Relaxed structures: P-3m1 SnS2(0001) on P63/mmc InSe(0001)

9 cells of SnS2(0001) on 7 of InSe(0001), with [2-1-10] along [5-4-10]; the film is strained by −3.1% and −3.1% in the plane and +3.5% along its normal. The learned potential PET-MAD placed the film on the substrate, for up to three pairs of terminations. DFT then relaxed up to 6 Å on each side of the interface, with the rest of the substrate held and the rest of the film rigid, and the same atoms of each slab alone.

The interface (42 In, 72 S, 42 Se and 36 Sn atoms), relaxed in r2SCAN+rVV10:
192
Lattice="-2.0128 10.4589 0 -8.0513 -6.9726 0 0 0 60.48" pbc="T T F"
Se -8.045 -4.643 6.818
Se -6.032 -1.156 6.818
Se -2.006 -1.156 6.818
Se -8.045 2.33 6.818
Se -4.019 2.33 6.818
Se -6.032 5.816 6.818
Se -2.006 5.816 6.818
In -8.045 -2.317 8.088
In -4.02 -2.317 8.088
In -6.033 1.17 8.088
In -2.007 1.17 8.088
In -8.045 4.656 8.088
In -4.02 4.656 8.088
In -2.007 8.142 8.088
In -8.051 -2.324 10.885
In -4.026 -2.324 10.885
In -6.038 1.162 10.885
In -2.013 1.162 10.885
In -8.051 4.648 10.885
In -4.026 4.648 10.885
In -2.013 8.135 10.885
Se -8.051 -4.648 12.153
Se -6.038 -1.162 12.153
Se -2.013 -1.162 12.153
Se -8.051 2.324 12.153
Se -4.026 2.324 12.153
Se -6.038 5.811 12.153
Se -2.013 5.811 12.153
Se -8.051 -2.324 15.282
Se -4.026 -2.324 15.282
Se -6.038 1.162 15.282
Se -2.013 1.162 15.282
Se -8.051 4.648 15.282
Se -4.026 4.648 15.282
Se -2.013 8.135 15.282
In -8.051 -4.648 16.55
In -6.038 -1.162 16.55
In -2.013 -1.162 16.55
In -8.051 2.324 16.55
In -4.026 2.324 16.55
In -6.038 5.811 16.55
In -2.013 5.811 16.55
In -8.051 -4.648 19.341
In -6.038 -1.162 19.341
In -2.013 -1.162 19.341
In -8.051 2.324 19.341
In -4.026 2.324 19.341
In -6.038 5.811 19.341
In -2.013 5.811 19.341
Se -8.051 -2.324 20.608
Se -4.026 -2.324 20.608
Se -6.038 1.162 20.608
Se -2.013 1.162 20.608
Se -8.051 4.648 20.608
Se -4.026 4.648 20.608
Se -2.013 8.135 20.608
Se -8.051 -4.648 23.737
Se -6.038 -1.162 23.737
Se -2.013 -1.162 23.737
Se -8.051 2.324 23.737
Se -4.026 2.324 23.737
Se -6.038 5.811 23.737
Se -2.013 5.811 23.737
In -8.053 -2.324 24.999
In -4.025 -2.326 24.999
In -6.041 1.161 24.998
In -2.012 1.164 24.997
In -8.052 4.648 25.007
In -4.025 4.651 25
In -2.011 8.133 24.998
In -8.063 -2.325 27.782
In -4.021 -2.336 27.784
In -6.057 1.152 27.781
In -2.012 1.173 27.779
In -8.054 4.647 27.8
In -4.029 4.658 27.784
In -2.005 8.126 27.78
Se -6.04 -1.18 29.036
Se -2.001 -1.157 29.024
Se -4.044 2.325 29.022
Se -8.057 -4.638 29.056
Se -8.059 2.317 29.062
Se -6.036 5.805 29.064
Se -2.016 5.811 29.062
S -8.08 -6.039 32.4
S -5.4 -3.685 32.389
S -8.737 -2.544 32.381
S -2.732 -1.364 32.43
S -6.046 -0.184 32.418
S -9.42 0.961 32.381
S -3.363 2.098 32.432
S -6.714 3.284 32.39
S -4.057 5.601 32.383
Sn -6.734 -2.138 33.894
Sn -7.403 1.348 33.896
Sn -1.358 2.501 33.912
Sn -4.713 3.668 33.905
Sn -8.073 4.827 33.887
Sn -2.034 5.989 33.865
Sn -5.396 7.151 33.904
Sn -2.709 9.471 33.91
Sn -4.049 0.182 33.959
S -7.396 -4.083 35.399
S -4.734 -1.771 35.423
S -8.084 -0.593 35.389
S -2.019 0.566 35.431
S -5.4 1.747 35.424
S -8.738 2.893 35.4
S -2.699 4.069 35.398
S -6.066 5.218 35.4
S -3.372 7.527 35.396
S -8.078 -6.019 38.487
S -5.394 -3.694 38.487
S -8.749 -2.532 38.487
S -2.71 -1.37 38.487
S -6.065 -0.208 38.487
S -9.42 0.954 38.487
S -3.381 2.116 38.487
S -6.736 3.278 38.487
S -4.052 5.602 38.487
Sn -6.736 -2.146 39.995
Sn -4.053 0.178 39.995
Sn -7.407 1.34 39.995
Sn -1.369 2.503 39.995
Sn -4.724 3.665 39.995
Sn -8.078 4.827 39.995
Sn -2.04 5.989 39.995
Sn -5.394 7.151 39.995
Sn -2.711 9.475 39.995
S -7.408 -4.084 41.501
S -4.725 -1.76 41.501
S -8.079 -0.598 41.501
S -2.041 0.564 41.501
S -5.396 1.726 41.501
S -8.75 2.888 41.501
S -2.712 4.05 41.501
S -6.066 5.213 41.501
S -3.383 7.537 41.501
S -8.078 -6.019 44.623
S -5.394 -3.694 44.623
S -8.749 -2.532 44.623
S -2.71 -1.37 44.623
S -6.065 -0.208 44.623
S -9.42 0.954 44.623
S -3.381 2.116 44.623
S -6.736 3.278 44.623
S -4.052 5.602 44.623
Sn -6.736 -2.146 46.131
Sn -4.053 0.178 46.131
Sn -7.407 1.34 46.131
Sn -1.369 2.503 46.131
Sn -4.724 3.665 46.131
Sn -8.078 4.827 46.131
Sn -2.04 5.989 46.131
Sn -5.394 7.151 46.131
Sn -2.711 9.475 46.131
S -7.408 -4.084 47.638
S -4.725 -1.76 47.638
S -8.079 -0.598 47.638
S -2.041 0.564 47.638
S -5.396 1.726 47.638
S -8.75 2.888 47.638
S -2.712 4.05 47.638
S -6.066 5.213 47.638
S -3.383 7.537 47.638
S -8.071 -6.015 50.707
S -5.388 -3.691 50.707
S -8.742 -2.529 50.707
S -2.704 -1.367 50.707
S -6.059 -0.205 50.707
S -9.413 0.958 50.707
S -3.375 2.12 50.707
S -6.729 3.282 50.707
S -4.046 5.606 50.707
Sn -6.73 -2.145 52.212
Sn -4.046 0.179 52.212
Sn -7.401 1.341 52.212
Sn -1.363 2.503 52.212
Sn -4.718 3.665 52.212
Sn -8.072 4.827 52.212
Sn -2.034 5.989 52.212
Sn -5.388 7.152 52.212
Sn -2.705 9.476 52.212
S -7.403 -4.084 53.717
S -4.719 -1.76 53.717
S -8.074 -0.598 53.717
S -2.035 0.564 53.717
S -5.39 1.726 53.717
S -8.745 2.888 53.717
S -2.707 4.05 53.717
S -6.061 5.213 53.717
S -3.377 7.537 53.717

The strained slab of P-3m1 SnS2(0001) alone (72 S and 36 Sn atoms), relaxed in r2SCAN+rVV10:
108
Lattice="-2.0128 10.4589 0 -8.0513 -6.9726 0 0 0 34.56" pbc="T T F"
S -8.074 -6.013 6.624
S -5.39 -3.69 6.625
S -8.744 -2.528 6.625
S -2.707 -1.365 6.625
S -6.061 -0.203 6.624
S -9.416 0.959 6.625
S -3.376 2.122 6.625
S -6.731 3.283 6.625
S -4.049 5.607 6.625
Sn -6.731 -2.139 8.13
Sn -4.046 0.186 8.129
Sn -7.403 1.347 8.129
Sn -1.363 2.51 8.13
Sn -4.717 3.671 8.129
Sn -8.073 4.833 8.13
Sn -2.034 5.996 8.129
Sn -5.389 7.157 8.13
Sn -2.705 9.482 8.129
S -7.403 -4.077 9.635
S -4.72 -1.752 9.634
S -8.075 -0.592 9.635
S -2.036 0.57 9.634
S -5.391 1.733 9.634
S -8.747 2.895 9.634
S -2.707 4.058 9.634
S -6.062 5.218 9.635
S -3.379 7.544 9.632
S -8.082 -6.02 12.706
S -5.399 -3.696 12.706
S -8.753 -2.534 12.706
S -2.715 -1.371 12.706
S -6.07 -0.209 12.706
S -9.424 0.953 12.706
S -3.386 2.115 12.706
S -6.741 3.277 12.706
S -4.057 5.601 12.706
Sn -6.741 -2.147 14.213
Sn -4.057 0.177 14.213
Sn -7.412 1.339 14.213
Sn -1.373 2.501 14.213
Sn -4.728 3.663 14.213
Sn -8.083 4.825 14.213
Sn -2.044 5.988 14.213
Sn -5.399 7.15 14.213
Sn -2.715 9.474 14.213
S -7.413 -4.086 15.72
S -4.729 -1.761 15.72
S -8.084 -0.599 15.72
S -2.045 0.563 15.72
S -5.4 1.725 15.72
S -8.755 2.887 15.72
S -2.716 4.049 15.72
S -6.071 5.211 15.72
S -3.387 7.535 15.72
S -8.082 -6.02 18.842
S -5.399 -3.696 18.842
S -8.753 -2.534 18.842
S -2.715 -1.371 18.842
S -6.07 -0.209 18.842
S -9.424 0.953 18.842
S -3.386 2.115 18.842
S -6.741 3.277 18.842
S -4.057 5.601 18.842
Sn -6.741 -2.147 20.35
Sn -4.057 0.177 20.35
Sn -7.412 1.339 20.35
Sn -1.373 2.501 20.35
Sn -4.728 3.663 20.35
Sn -8.083 4.825 20.35
Sn -2.044 5.988 20.35
Sn -5.399 7.15 20.35
Sn -2.715 9.474 20.35
S -7.413 -4.086 21.856
S -4.729 -1.761 21.856
S -8.084 -0.599 21.856
S -2.045 0.563 21.856
S -5.4 1.725 21.856
S -8.755 2.887 21.856
S -2.716 4.049 21.856
S -6.071 5.211 21.856
S -3.387 7.535 21.856
S -8.076 -6.016 24.926
S -5.392 -3.692 24.926
S -8.747 -2.53 24.926
S -2.708 -1.368 24.926
S -6.063 -0.206 24.926
S -9.418 0.956 24.926
S -3.379 2.118 24.926
S -6.734 3.28 24.926
S -4.05 5.605 24.926
Sn -6.735 -2.147 26.43
Sn -4.051 0.178 26.43
Sn -7.406 1.34 26.43
Sn -1.367 2.502 26.43
Sn -4.722 3.664 26.43
Sn -8.077 4.826 26.43
Sn -2.038 5.988 26.43
Sn -5.393 7.15 26.43
Sn -2.709 9.475 26.43
S -7.408 -4.085 27.936
S -4.724 -1.761 27.936
S -8.079 -0.599 27.936
S -2.04 0.563 27.936
S -5.395 1.725 27.936
S -8.749 2.887 27.936
S -2.711 4.049 27.936
S -6.066 5.211 27.936
S -3.382 7.535 27.936
